Relaxed point defects in Ag3PS4 (Pmn21)

Each is one defect in a periodic cell, named by the atoms that it adds and removes. Nearby atoms may have rearranged, and its site needn't be the most stable one. Unless it was free, the lattice is the bulk crystal's, which may come from another functional.

One S vacancy (Ag24P8S31, charge +2), relaxed in r2SCAN+rVV10:
63
Lattice="7.555 6.9497 -6.3567 7.555 -6.9497 -6.3567 -7.555 6.9497 -6.3567" pbc="T T T"
P 7.497 5.563 -15.887
Ag 3.572 5.881 -15.635
S 5.771 4.621 -15.285
S 9.104 4.445 -15.234
S 3.802 8.275 -14.776
Ag 2.271 4.848 -13.023
Ag 5.434 5.012 -12.833
P 3.804 1.413 -12.722
P 11.348 1.486 -12.749
P 3.737 8.347 -12.746
Ag 0.013 8.027 -12.524
Ag 0.005 1.122 -12.327
Ag 7.59 1.126 -12.229
S 5.475 2.5 -12.219
S 2.15 2.483 -12.056
S 9.685 2.491 -12.076
S 2.075 9.409 -12.138
S 11.626 -0.324 -11.823
S 3.663 6.477 -11.846
S 3.802 -0.396 -11.739
S -0.007 5.611 -11.591
S 7.595 5.616 -11.565
S 0.012 12.602 -11.567
Ag -1.61 1.867 -9.877
Ag 1.87 1.518 -9.802
Ag 6.052 2.022 -9.825
Ag 1.448 8.956 -9.755
Ag 9.179 1.935 -9.693
P -0.516 5.792 -9.708
P 7.494 -1.449 -9.616
Ag -1.757 9.139 -9.563
P 7.591 5.511 -9.528
Ag 4.411 6.346 -9.406
S 5.807 -2.474 -9.059
Ag 3.623 -1.116 -9.121
S 9.128 -2.565 -9.002
S 5.903 4.453 -8.966
Ag -3.853 5.748 -9.006
S -1.654 4.38 -8.895
S 9.193 4.393 -8.877
S 7.532 0.379 -8.68
S -0.016 0.46 -8.603
S -0.115 7.385 -8.608
S 3.96 1.301 -8.39
S -3.833 8.196 -8.409
S 3.641 8.429 -8.429
Ag 5.263 -1.92 -6.672
Ag 2.215 -1.99 -6.512
Ag 5.45 4.838 -6.549
Ag -2.264 4.893 -6.463
Ag -5.35 4.958 -6.455
P 3.839 1.395 -6.361
Ag -0.052 1.073 -5.964
S 5.471 -4.374 -5.865
S 2.109 2.451 -5.897
Ag 2.446 4.873 -5.827
S -2.159 2.427 -5.736
S 5.492 2.425 -5.682
S 3.787 -0.419 -5.376
S 0.015 5.611 -5.311
Ag 1.55 1.911 -3.497
Ag -1.557 1.967 -3.308
S 0.043 0.395 -2.22

One S vacancy (Ag24P8S31, charge -2), loosely relaxed in r2SCAN+rVV10:
63
Lattice="7.555 6.9497 -6.3567 7.555 -6.9497 -6.3567 -7.555 6.9497 -6.3567" pbc="T T T"
P 7.486 5.532 -15.944
Ag 3.747 5.955 -15.827
S 9.091 4.34 -15.365
S 5.806 4.685 -15.082
S 3.802 8.246 -14.718
P 11.345 1.35 -12.66
Ag 1.899 4.634 -12.694
P 3.777 8.258 -12.681
Ag 1.915 11.955 -12.702
Ag 5.679 4.915 -12.57
Ag 7.616 1.009 -12.458
P 3.765 1.402 -12.539
Ag 0.142 0.807 -12.383
Ag -0.104 8.049 -12.277
S 9.699 2.459 -12.053
S 2.139 9.339 -12.046
S 11.165 -0.516 -11.944
S 5.465 2.408 -11.944
S 3.714 6.359 -11.886
S 3.823 -0.534 -11.823
S 2.125 2.314 -11.682
S 7.843 5.722 -11.566
S -0.337 12.307 -11.597
S 0.044 5.707 -11.305
Ag -1.958 9.27 -9.752
Ag 9.185 2.141 -9.607
Ag 1.556 8.709 -9.641
P 7.615 -1.392 -9.518
Ag -1.557 2.094 -9.492
Ag 5.99 2.12 -9.487
Ag 3.185 3.313 -9.503
P 7.778 5.598 -9.522
Ag 3.581 6.025 -9.367
Ag 3.726 -1.428 -9.272
Ag -3.768 6.352 -9.34
P -0.141 5.599 -9.204
S 0.305 0.495 -9.002
S 6.11 4.617 -8.966
S 5.978 -2.478 -8.86
S -1.947 4.585 -8.918
S 9.467 4.628 -8.859
S 9.276 -2.42 -8.835
S 7.625 0.443 -8.575
S -0.411 7.605 -8.618
S 3.806 0.995 -8.461
S 3.781 8.379 -8.362
S -3.968 8.523 -8.204
Ag 1.653 4.768 -7.772
Ag 4.257 4.514 -7.123
Ag 2.32 -2.125 -6.674
Ag -0.082 0.944 -6.522
P 3.727 1.29 -6.46
Ag -2 4.816 -6.414
Ag 5.662 -2.212 -6.345
S 2.019 2.361 -5.971
S 5.306 2.509 -5.869
S 5.53 -4.669 -5.679
S -2.069 2.302 -5.697
S 3.865 -0.528 -5.519
S 0.15 5.588 -5.203
Ag 1.567 2.175 -3.557
Ag -1.58 1.975 -3.264
S 0.175 0.527 -2.284

One S vacancy (Ag24P8S31, charge +1, atomic moments summing to 0.7 μB), loosely relaxed in r2SCAN+rVV10:
63
Lattice="7.555 6.9497 -6.3567 7.555 -6.9497 -6.3567 -7.555 6.9497 -6.3567" pbc="T T T"
P 7.49 5.549 -15.917
Ag 3.611 5.928 -15.66
S 5.771 4.566 -15.362
S 9.099 4.423 -15.274
S 3.832 8.288 -14.768
Ag 1.977 4.891 -12.916
Ag 5.444 4.98 -12.907
P 3.803 1.409 -12.718
P 11.358 1.479 -12.739
P 3.735 8.322 -12.737
Ag 7.627 1.085 -12.37
Ag -0.043 8.038 -12.369
Ag 0.027 1.166 -12.302
S 5.496 2.476 -12.24
S 2.066 9.396 -12.158
S 2.172 2.497 -12.018
S 9.697 2.471 -12.043
S 11.598 -0.36 -11.864
S 3.683 6.439 -11.894
S 3.82 -0.408 -11.746
S -0.097 5.632 -11.579
S 7.584 5.636 -11.589
S 0.034 12.624 -11.596
Ag 6.09 2.007 -9.858
Ag -1.52 2.01 -9.807
Ag 1.416 8.914 -9.787
Ag 1.813 1.599 -9.75
P 7.511 -1.427 -9.573
Ag 9.181 1.937 -9.646
P 7.584 5.522 -9.55
Ag -1.722 9.002 -9.578
P -0.01 5.53 -9.537
Ag 4.321 6.332 -9.417
Ag 3.631 -1.147 -9.123
Ag -3.765 5.753 -9.057
S 5.837 -2.463 -8.981
S 9.173 -2.511 -8.983
S 5.88 4.471 -9.011
S -1.635 4.422 -8.902
S 9.206 4.433 -8.91
S -0.041 0.428 -8.601
S 7.525 0.395 -8.621
S -0.099 7.364 -8.603
S 3.955 1.284 -8.413
S -3.88 8.213 -8.398
S 3.643 8.444 -8.419
Ag 5.263 -1.915 -6.571
Ag 5.491 4.848 -6.593
Ag 2.206 -2.028 -6.539
Ag -5.315 4.944 -6.486
Ag -2.233 4.903 -6.51
P 3.792 1.407 -6.387
Ag -0.097 1.095 -5.953
S 2.055 2.471 -5.951
Ag 2.377 4.897 -5.947
S 5.477 -4.393 -5.841
S -2.19 2.43 -5.691
S 5.411 2.461 -5.679
S 3.706 -0.393 -5.384
S -0.007 5.615 -5.263
Ag 1.519 1.991 -3.517
Ag -1.579 1.985 -3.265
S 0.049 0.404 -2.241

One S vacancy (Ag24P8S31, charge -1, atomic moments summing to 0.6 μB), relaxed in r2SCAN+rVV10:
63
Lattice="7.555 6.9497 -6.3567 7.555 -6.9497 -6.3567 -7.555 6.9497 -6.3567" pbc="T T T"
P 7.485 5.548 -15.954
S 9.099 4.385 -15.364
S 5.785 4.703 -15.138
S 3.79 8.243 -14.746
Ag 1.905 11.969 -12.755
P 11.266 1.36 -12.723
Ag 1.923 4.623 -12.729
P 3.779 8.262 -12.705
P 3.74 1.37 -12.591
Ag 5.601 4.923 -12.633
Ag 0.147 0.813 -12.403
Ag 7.59 1.015 -12.369
Ag -0.04 8.05 -12.227
S 9.669 2.502 -12.082
S 2.164 9.385 -12.08
S 10.957 -0.546 -12.026
S 5.428 2.41 -12.023
S 3.681 6.37 -11.893
S 3.792 -0.541 -11.809
S 2.104 2.31 -11.742
S 7.767 5.727 -11.61
S -0.329 12.329 -11.618
S 0.091 5.685 -11.299
Ag 1.424 8.82 -9.714
Ag -1.91 9.242 -9.661
Ag 5.994 1.962 -9.609
Ag 9.142 2.093 -9.642
P 7.714 5.606 -9.575
P 7.59 -1.419 -9.467
Ag 11.252 -0.983 -9.542
Ag -1.559 2.034 -9.516
Ag 3.03 3.323 -9.516
Ag 3.839 5.997 -9.347
Ag 3.742 -1.341 -9.234
P 0.029 5.579 -9.198
Ag -3.67 6.094 -9.226
S 0.324 0.501 -9.014
S 6.049 4.512 -9.046
S 9.266 -2.461 -8.858
S -1.742 4.499 -8.859
S 9.379 4.596 -8.904
S 5.947 -2.467 -8.762
S -0.333 7.541 -8.559
S 7.623 0.417 -8.526
S 3.796 1.111 -8.44
S 3.692 8.364 -8.414
S -3.972 8.388 -8.266
Ag 1.869 4.911 -7.561
Ag 4.741 4.748 -6.899
Ag 2.343 -2.055 -6.681
Ag 0.011 0.998 -6.539
P 3.756 1.368 -6.425
Ag -2.089 4.786 -6.395
Ag 5.612 -2.221 -6.218
S 2.064 2.487 -5.964
S 5.377 2.495 -5.805
S 5.465 -4.74 -5.7
S -2.055 2.279 -5.721
S 3.819 -0.456 -5.481
S 0.052 5.574 -5.154
Ag 1.498 2.133 -3.571
Ag -1.659 2.042 -3.269
S 0.07 0.508 -2.312

One Ag vacancy (Ag23P8S32, charge -1), relaxed in r2SCAN+rVV10:
63
Lattice="7.555 6.9497 -6.3567 7.555 -6.9497 -6.3567 -7.555 6.9497 -6.3567" pbc="T T T"
S 7.557 5.875 -17.961
P 7.555 5.603 -15.974
Ag 3.771 5.832 -15.538
S 5.91 4.506 -15.338
S 9.198 4.506 -15.334
S 3.78 8.256 -14.768
Ag 5.351 4.96 -12.913
Ag 2.22 4.838 -12.849
P 3.745 1.424 -12.734
P 11.366 1.426 -12.734
P 3.769 8.355 -12.731
Ag 7.556 1.116 -12.321
Ag 0.001 8.076 -12.303
S 2.034 2.367 -12.191
S 5.436 2.475 -12.142
S 9.676 2.475 -12.139
S 2.115 9.445 -12.141
S 3.819 -0.426 -11.808
S 11.297 -0.425 -11.81
S 3.753 6.522 -11.791
S -0.004 5.646 -11.605
S 7.552 5.627 -11.583
Ag -1.596 1.968 -9.78
Ag 1.599 1.968 -9.774
Ag 5.983 1.998 -9.721
Ag 9.131 1.998 -9.716
Ag -1.571 8.966 -9.716
Ag 1.567 8.968 -9.718
P 7.555 -1.424 -9.551
P -0.001 5.531 -9.568
P 7.555 5.564 -9.538
Ag 3.782 -1.119 -9.173
Ag -3.783 5.848 -9.117
Ag 3.786 5.845 -9.118
S 5.894 -2.49 -8.954
S 9.216 -2.49 -8.951
S -1.663 4.457 -8.98
S 1.662 4.457 -8.981
S 5.898 4.47 -8.948
S 9.214 4.471 -8.949
S 7.555 0.406 -8.604
S -0.001 0.458 -8.604
S 0 7.356 -8.615
S 3.78 1.308 -8.411
S -3.76 8.281 -8.427
S 3.757 8.279 -8.427
Ag 2.198 -1.987 -6.552
Ag -2.195 4.932 -6.566
Ag 2.198 4.939 -6.568
Ag 5.325 -2.11 -6.497
Ag -5.437 5.012 -6.51
Ag 5.445 5.013 -6.51
P 3.786 1.408 -6.374
Ag 0.004 1.097 -5.988
S 5.524 -4.581 -5.84
S -2.123 2.461 -5.753
S 2.125 2.467 -5.754
S 5.441 2.495 -5.783
S 3.8 -0.425 -5.434
S 0 5.632 -5.234
Ag -1.547 1.953 -3.33
Ag 1.537 1.956 -3.334
S 0 0.38 -2.161

One P vacancy (Ag24P7S32, charge -5), loosely relaxed in r2SCAN+rVV10:
63
Lattice="7.555 6.9497 -6.3567 7.555 -6.9497 -6.3567 -7.555 6.9497 -6.3567" pbc="T T T"
P 7.558 5.663 -15.931
Ag 3.735 5.852 -15.37
S 5.908 4.617 -15.245
S 9.2 4.603 -15.249
S 3.778 8.266 -14.729
Ag 2.014 5.09 -13.183
Ag 7.563 1.372 -12.869
Ag 5.178 4.941 -12.802
P 3.751 1.395 -12.71
P 11.363 1.393 -12.709
P 3.766 8.359 -12.684
Ag 0.001 1.167 -12.254
S 2.116 2.518 -12.22
S 5.396 2.495 -12.06
S 9.72 2.494 -12.054
S 2.112 9.409 -12.097
S 0.001 5.113 -11.859
S 3.797 -0.394 -11.681
S 11.316 -0.396 -11.679
S 3.632 6.533 -11.742
S 7.551 5.593 -11.594
S 0.001 12.594 -11.617
Ag -0.034 7.49 -11.412
P 7.555 -1.345 -9.752
Ag 5.995 1.977 -9.668
Ag 9.119 1.978 -9.66
Ag -1.699 2.349 -9.691
Ag 1.708 2.351 -9.692
P 7.556 5.537 -9.554
Ag 1.516 9.099 -9.574
Ag -1.5 9.122 -9.537
S 5.881 -2.49 -9.235
S 9.224 -2.494 -9.23
Ag -3.766 5.545 -9.084
Ag 3.774 5.533 -9.079
Ag 3.81 -1.098 -9.013
S 0.004 0.636 -8.856
S 5.943 4.459 -8.912
S 9.176 4.465 -8.92
S -1.618 4.619 -8.901
S 1.623 4.621 -8.902
S 0.004 7.394 -8.767
S 7.555 0.36 -8.602
S 3.785 1.316 -8.371
S -3.72 8.117 -8.37
S 3.725 8.11 -8.369
Ag 5.547 -1.859 -6.833
Ag -2.238 4.958 -6.606
Ag 2.243 4.954 -6.603
Ag 2.363 -2.01 -6.452
Ag -5.208 4.877 -6.474
Ag 5.213 4.871 -6.465
Ag 0.004 0.947 -6.333
P 3.794 1.406 -6.325
S 5.442 -4.433 -5.864
S -2.056 2.368 -5.74
S 2.063 2.366 -5.739
S 5.448 2.451 -5.727
S 3.919 -0.425 -5.391
S 0.002 5.866 -5.385
Ag -1.759 1.88 -3.306
Ag 1.758 1.876 -3.306
S -0.001 0.417 -2.27

One P vacancy (Ag24P7S32, charge -4, atomic moments summing to 0.7 μB), loosely relaxed in r2SCAN+rVV10:
63
Lattice="7.555 6.9497 -6.3567 7.555 -6.9497 -6.3567 -7.555 6.9497 -6.3567" pbc="T T T"
P 7.587 5.65 -15.956
Ag 3.656 5.932 -15.424
S 9.192 4.515 -15.332
S 5.867 4.674 -15.306
S 3.905 8.331 -14.765
Ag 1.998 5.235 -13.132
Ag 7.486 1.41 -12.894
Ag 9.777 4.849 -12.886
Ag 5.163 4.956 -12.839
P 3.759 1.423 -12.732
P 11.337 1.352 -12.741
P 3.799 8.403 -12.722
S 2.119 2.548 -12.282
Ag -0.016 1.232 -12.246
S 2.115 9.435 -12.217
S 9.681 2.422 -12.068
S 5.386 2.527 -12.026
S -0.029 5.022 -11.788
S 3.644 6.58 -11.772
S 7.588 -1.026 -11.706
S 3.798 -0.369 -11.721
S 11.33 -0.45 -11.741
S 7.503 5.604 -11.59
S 0.033 12.634 -11.636
Ag -0.557 7.337 -11.296
Ag 1.569 8.879 -9.859
Ag 1.594 2.303 -9.77
Ag -1.503 2.38 -9.767
P 7.557 -1.326 -9.715
Ag 9.173 1.948 -9.63
Ag 6.015 1.956 -9.644
P 7.588 5.531 -9.55
S 9.202 -2.487 -9.181
S 5.865 -2.445 -9.234
Ag 3.84 5.523 -9.108
Ag -3.702 5.677 -9.142
Ag -1.227 9.246 -9.105
Ag 3.756 -1.09 -9.043
S 9.258 4.487 -8.986
S 1.665 4.575 -8.938
S 0.035 0.583 -8.797
S 5.999 4.432 -8.85
S -1.587 4.615 -8.826
S 0.087 7.268 -8.75
S 7.575 0.371 -8.546
S 3.751 1.333 -8.383
S 3.697 8.09 -8.412
S -3.632 8.196 -8.403
Ag 5.51 -1.819 -6.812
Ag 2.192 4.93 -6.606
Ag -5.185 4.919 -6.529
Ag -2.162 4.96 -6.514
Ag 5.286 4.763 -6.383
P 3.75 1.377 -6.336
Ag -0.021 1.004 -6.223
S 5.394 -4.43 -5.9
S -2.064 2.414 -5.679
S 2.056 2.389 -5.729
S 5.41 2.329 -5.617
S 3.764 -0.491 -5.463
Ag 1.745 1.894 -3.286
Ag -1.694 1.922 -3.235
S 0.035 0.404 -2.246

One interstitial S atom (Ag24P8S33, charge -2), relaxed in r2SCAN+rVV10:
65
Lattice="7.555 6.9497 -6.3567 7.555 -6.9497 -6.3567 -7.555 6.9497 -6.3567" pbc="T T T"
P 7.558 5.342 -16.01
S 5.879 4.387 -15.269
S 9.224 4.365 -15.266
S 3.967 7.999 -14.818
Ag 1.579 4.409 -12.783
Ag 5.477 4.898 -12.842
Ag 9.627 4.877 -12.836
P 3.834 8.145 -12.792
Ag 7.523 1.203 -12.696
P 3.779 1.427 -12.651
P 11.301 1.432 -12.628
S 2.292 9.415 -12.286
Ag -0.033 8.277 -12.206
Ag -0.057 0.793 -12.095
S 4.067 -0.51 -12.034
S 11.062 -0.519 -12.018
S 5.428 2.478 -11.978
S 9.635 2.458 -11.962
S 3.581 6.293 -12.007
S 2.101 2.203 -11.767
S 0.002 12.038 -11.696
S 7.536 -1.154 -11.555
S 7.549 5.732 -11.534
S -0.01 5.837 -11.519
Ag 1.708 8.91 -9.937
Ag -1.635 8.888 -9.804
Ag 11.378 -1.275 -9.584
Ag 3.668 -1.244 -9.615
Ag 5.915 1.992 -9.555
P 7.552 -1.376 -9.532
Ag 9.303 1.972 -9.515
S -0.029 3.245 -9.467
P 0.023 5.363 -9.471
P 7.54 5.552 -9.507
Ag 4.266 6.547 -9.537
S 0.033 0.34 -9.26
Ag 2.592 3.014 -9.24
Ag -2.655 3.164 -9.138
S 9.235 4.531 -8.951
S 5.83 4.552 -8.971
S 9.212 -2.474 -8.94
S 5.871 -2.435 -8.924
S 2.118 5.346 -8.804
S -2.043 5.465 -8.704
S 0.091 7.568 -8.747
S 7.579 0.427 -8.528
S 3.715 1.04 -8.441
S -3.824 8.668 -8.312
S 3.81 8.69 -8.284
Ag -0.01 0.777 -6.874
Ag 5.271 5.02 -6.561
Ag -5.272 5.056 -6.555
Ag -1.702 4.32 -6.519
Ag 1.751 4.442 -6.505
Ag 5.917 -2.522 -6.406
P 3.723 1.208 -6.414
S 1.937 2.084 -5.781
S 5.235 2.473 -5.814
S -1.953 2.034 -5.702
S 3.935 -0.649 -5.615
S 5.399 -4.718 -5.352
Ag 1.496 1.988 -3.327
Ag 3.268 -0.468 -3.156
Ag -1.494 2.024 -3.223
S 0.016 0.396 -2.099

One interstitial S atom (Ag24P8S33, charge -1, atomic moments summing to 0.8 μB), loosely relaxed in r2SCAN+rVV10:
65
Lattice="7.555 6.9497 -6.3567 7.555 -6.9497 -6.3567 -7.555 6.9497 -6.3567" pbc="T T T"
P 7.564 5.345 -16.022
Ag 3.891 5.681 -15.746
S 5.917 4.318 -15.302
S 9.216 4.331 -15.3
S 3.772 8.059 -14.829
Ag 5.461 4.901 -12.921
Ag 9.64 4.904 -12.906
Ag 1.714 4.558 -12.783
P 3.817 8.202 -12.794
P 3.737 1.421 -12.646
P 11.356 1.414 -12.643
Ag 7.533 1.269 -12.375
Ag -0.02 0.68 -12.264
Ag 0 8.267 -12.221
S 2.278 9.405 -12.133
S 5.353 2.517 -11.966
S 9.729 2.504 -11.981
S 3.65 6.332 -12.003
S 3.937 -0.477 -11.895
S 11.162 -0.49 -11.904
S 2.006 2.23 -11.891
S 0.012 12.055 -11.706
S 7.549 5.667 -11.569
S 7.536 -1.2 -11.546
S 0.004 5.823 -11.452
Ag 1.584 8.797 -9.76
Ag -1.57 8.778 -9.748
Ag 6.042 2.026 -9.589
Ag 9.096 2.018 -9.589
P 7.552 -1.417 -9.519
P 7.554 5.557 -9.537
Ag 4.289 6.488 -9.534
Ag 3.686 -1.247 -9.372
Ag 2.466 2.92 -9.441
Ag -2.549 2.988 -9.417
P 0.002 5.401 -9.399
S -0.001 0.333 -9.216
S -0.027 3.286 -9.187
S 5.865 4.548 -8.955
S 9.249 4.547 -8.965
S 5.882 -2.491 -8.929
S 9.229 -2.49 -8.948
S -2.156 5.308 -8.875
S 2.152 5.254 -8.875
S 7.561 0.378 -8.495
S 3.805 1.132 -8.472
S 0.02 7.407 -8.49
S -3.81 8.62 -8.312
S 3.815 8.613 -8.309
Ag 0.012 0.755 -6.784
Ag -5.24 4.97 -6.568
Ag -1.989 4.6 -6.472
Ag 1.941 4.618 -6.458
Ag 5.269 4.973 -6.55
Ag 5.87 -2.417 -6.405
P 3.744 1.26 -6.436
S -1.962 2.162 -5.864
S 1.967 2.169 -5.865
S 5.281 2.456 -5.759
S 3.912 -0.615 -5.658
S 5.517 -4.728 -5.499
Ag -1.548 2.02 -3.402
Ag 1.543 2.021 -3.404
Ag 3.245 -0.443 -3.198
S 0.001 0.442 -2.222

One interstitial Ag atom (Ag25P8S32, charge +1), relaxed in r2SCAN+rVV10:
65
Lattice="7.555 6.9497 -6.3567 7.555 -6.9497 -6.3567 -7.555 6.9497 -6.3567" pbc="T T T"
P 7.543 5.527 -15.911
Ag 3.775 5.861 -15.52
S 5.876 4.464 -15.315
S 9.206 4.466 -15.321
S 3.777 8.291 -14.791
Ag 2.231 5.034 -12.923
Ag 5.326 5.036 -12.928
P 3.779 1.33 -12.825
P 3.777 8.41 -12.758
P 11.332 1.471 -12.723
Ag -0.081 1.089 -12.311
Ag 7.641 1.082 -12.319
Ag 0.007 8.073 -12.336
S 2.098 2.428 -12.233
S 5.462 2.423 -12.238
S 2.11 9.46 -12.157
S 9.674 2.531 -12.12
S 3.776 -0.449 -11.817
S 11.333 -0.366 -11.78
S 3.779 6.609 -11.749
S 0.023 5.639 -11.611
S 7.53 5.642 -11.612
S -0.006 12.576 -11.595
Ag 3.784 3.822 -10.645
Ag 1.572 1.91 -9.779
Ag 5.972 1.902 -9.78
Ag 1.57 8.955 -9.751
Ag -1.567 1.987 -9.722
Ag 9.123 1.986 -9.724
Ag -1.56 8.944 -9.728
P 7.565 -1.423 -9.554
P 0.005 5.55 -9.579
P 7.544 5.551 -9.58
Ag -3.783 5.746 -9.192
Ag 3.777 -1.136 -9.145
S 5.901 -2.484 -8.964
S 9.231 -2.487 -8.955
S -1.632 4.464 -8.972
S 9.178 4.461 -8.97
S 1.661 4.448 -8.931
S 5.886 4.449 -8.935
Ag 3.771 5.918 -8.837
S -0.018 0.402 -8.602
S 7.571 0.403 -8.605
S 0.026 7.366 -8.62
S -3.778 8.19 -8.486
S 3.774 1.3 -8.428
S 3.779 8.353 -8.41
Ag 2.19 -1.959 -6.567
Ag 5.362 -1.959 -6.566
Ag -5.381 4.961 -6.571
Ag -2.177 4.962 -6.572
Ag 2.213 4.958 -6.487
Ag 5.339 4.957 -6.49
P 3.777 1.411 -6.378
Ag -0.007 1.129 -5.971
S 5.435 -4.418 -5.762
S -2.111 2.511 -5.801
S 2.117 2.478 -5.781
S 5.439 2.476 -5.786
S 3.777 -0.417 -5.44
S 0.001 5.623 -5.238
Ag -1.567 2.005 -3.396
Ag 1.558 1.994 -3.366
S -0.029 0.415 -2.259

S in place of one Ag atom (Ag23P8S33, charge +1), loosely relaxed in r2SCAN+rVV10:
64
Lattice="7.555 6.9497 -6.3567 7.555 -6.9497 -6.3567 -7.555 6.9497 -6.3567" pbc="T T T"
P 7.586 5.406 -15.997
S 5.803 4.593 -15.442
S 9.183 4.366 -15.264
S 3.808 8.403 -14.781
Ag 5.516 4.952 -12.971
Ag 2.102 4.93 -12.863
P 3.78 1.468 -12.797
Ag 9.731 4.793 -12.801
P 11.363 1.37 -12.7
P 3.789 8.374 -12.737
Ag 7.612 0.985 -12.503
Ag 0.029 8.052 -12.362
Ag 0.133 1.285 -12.344
S 5.522 2.471 -12.323
S 2.114 9.413 -12.125
S 11.367 -0.552 -11.973
S 9.686 2.362 -12.024
S 2.243 2.544 -12.036
S 3.826 6.489 -11.951
S 3.788 -0.385 -11.848
S -0.038 5.66 -11.626
S 7.582 5.727 -11.6
S 0.12 12.693 -11.615
Ag 6.076 2.092 -9.951
Ag -1.766 9.055 -9.827
Ag 1.602 8.843 -9.739
Ag -1.508 1.93 -9.589
Ag 9.099 1.903 -9.61
P 7.558 5.53 -9.56
P 0.082 5.594 -9.584
P 7.491 -1.385 -9.525
Ag 3.789 -1.363 -9.444
Ag 11.199 -0.836 -9.43
Ag 3.913 6.177 -9.405
S 1.844 4.72 -9.072
Ag -3.683 5.714 -9.083
S 1.555 1.565 -8.989
S 9.2 4.427 -8.984
S 5.843 4.508 -9.033
S 9.219 -2.338 -8.935
S -1.493 4.414 -8.92
S 5.902 -2.511 -8.834
S -0.15 7.453 -8.711
S 7.312 0.469 -8.619
S -3.836 8.199 -8.478
S 0.038 0.271 -8.43
S 3.428 1.038 -8.384
S 3.791 8.45 -8.374
Ag -5.282 4.916 -6.596
Ag 5.595 4.936 -6.582
Ag -2.239 4.976 -6.604
Ag 1.939 5.035 -6.63
Ag 5.311 -2.081 -6.402
P 3.654 1.374 -6.216
S 5.401 2.403 -5.986
Ag -0.015 1.253 -5.683
S -2.152 2.529 -5.722
S 2.11 2.563 -5.666
S 5.462 -4.55 -5.65
S 3.691 -0.459 -5.342
S -0.099 5.599 -5.201
Ag -1.546 1.995 -3.299
Ag 1.51 2.122 -3.183
S -0.008 0.379 -2.193

Ag in place of one S atom (Ag25P8S31, charge +1), relaxed in r2SCAN+rVV10:
64
Lattice="7.555 6.9497 -6.3567 7.555 -6.9497 -6.3567 -7.555 6.9497 -6.3567" pbc="T T T"
P 7.556 5.538 -15.884
Ag 3.735 5.78 -15.615
S 5.891 4.521 -15.205
S 9.217 4.517 -15.202
S 3.715 8.187 -14.763
Ag 2.399 4.733 -12.987
Ag 5.333 4.964 -12.767
P 11.315 1.347 -12.692
P 3.797 1.35 -12.691
P 3.789 8.308 -12.738
Ag -0.002 0.814 -12.542
Ag 0 9.054 -12.297
Ag 7.555 1.27 -12.2
S 2.048 2.315 -12.159
Ag 0 6.183 -12.183
S 5.369 2.481 -11.97
S 9.742 2.477 -11.971
S 2.331 9.566 -11.97
S 3.901 -0.509 -11.812
S 11.208 -0.514 -11.82
S 3.577 6.483 -11.763
S 7.555 5.466 -11.585
S 0.004 12.385 -11.57
S 7.553 -1.179 -11.485
P 0.002 5.648 -9.759
Ag -1.755 2.044 -9.696
Ag 1.756 2.043 -9.699
Ag -1.48 9.012 -9.61
Ag 1.488 9.008 -9.612
P 7.554 -1.541 -9.475
Ag 6.084 1.911 -9.528
Ag 9.026 1.909 -9.528
P 7.557 5.487 -9.546
Ag 3.818 -1.171 -9.247
S -1.63 4.52 -9.084
S 1.634 4.519 -9.087
Ag -3.782 5.814 -9.119
Ag 3.786 5.812 -9.118
S 5.893 -2.641 -8.976
S 9.216 -2.638 -8.975
S 5.896 4.435 -8.926
S 9.218 4.434 -8.927
S 0.001 0.504 -8.801
S 0.002 7.336 -8.546
S 3.841 1.239 -8.405
S -3.679 8.239 -8.373
S 3.687 8.239 -8.374
S 7.553 0.192 -8.294
Ag 5.156 -2.218 -6.63
Ag -2.005 4.845 -6.612
Ag 1.992 4.842 -6.613
Ag -5.33 5.047 -6.591
Ag 5.342 5.049 -6.589
Ag 2.223 -1.989 -6.406
P 3.766 1.359 -6.379
Ag 0.002 0.787 -6.261
S 5.507 -4.636 -5.8
S -2.018 2.295 -5.849
S 2.019 2.295 -5.845
S 5.223 2.617 -5.61
S 3.979 -0.469 -5.407
Ag -1.781 1.827 -3.413
Ag 1.788 1.832 -3.407
S 0.003 0.419 -2.383

Ag in place of one S atom (Ag25P8S31, charge -1), relaxed in r2SCAN+rVV10:
64
Lattice="7.555 6.9497 -6.3567 7.555 -6.9497 -6.3567 -7.555 6.9497 -6.3567" pbc="T T T"
P 7.556 5.665 -15.902
Ag 3.736 5.972 -15.592
S 5.889 4.61 -15.298
S 9.235 4.624 -15.308
S 3.811 8.368 -14.793
Ag 2.119 4.935 -13.029
Ag 5.331 4.949 -12.874
P 3.721 8.383 -12.75
Ag 2.16 11.82 -12.82
P 3.857 1.353 -12.735
P 11.262 1.355 -12.727
Ag 0.007 1.102 -12.393
S 2.143 2.419 -12.221
Ag 0.016 6.647 -12.18
S 1.994 9.324 -12.187
Ag 7.567 1.416 -12.138
S 5.372 2.528 -11.977
S 9.754 2.534 -11.959
S 3.869 -0.515 -11.879
S 11.244 -0.504 -11.852
S 3.659 6.502 -11.875
S 7.559 -1.049 -11.552
S 7.542 5.621 -11.588
S -0.007 12.628 -11.587
Ag 0.009 3.994 -11.536
Ag -1.49 9.073 -9.771
Ag 1.496 9.084 -9.763
Ag -1.6 2.299 -9.726
Ag 1.596 2.282 -9.724
Ag 6.062 2.01 -9.552
P 0.002 6.037 -9.592
P 7.555 -1.396 -9.545
Ag 9.048 2.019 -9.536
P 7.553 5.576 -9.546
Ag 3.827 -0.95 -9.274
Ag -3.825 5.93 -9.324
Ag 3.822 5.895 -9.289
S 5.864 -2.478 -9.095
S 9.241 -2.487 -9.093
S -1.621 4.773 -8.971
S 1.61 4.758 -8.964
S 5.894 4.529 -8.915
S 9.225 4.542 -8.928
S -0.008 0.598 -8.702
S 7.555 0.349 -8.403
S 3.746 1.429 -8.439
S -3.622 8.297 -8.416
S 3.62 8.277 -8.408
S 0.002 7.689 -8.304
Ag 5.461 -2.007 -6.667
Ag 2.183 -2.007 -6.519
Ag -1.956 4.845 -6.512
Ag 1.98 4.852 -6.509
Ag 5.37 4.865 -6.453
P 3.831 1.431 -6.396
Ag 0 1.037 -6.129
S 5.425 -4.527 -5.871
S 5.561 2.367 -5.833
S -2.136 2.411 -5.725
S 2.135 2.41 -5.727
S 3.879 -0.459 -5.546
Ag -1.752 1.928 -3.293
Ag 1.738 1.919 -3.298
S -0.007 0.474 -2.292
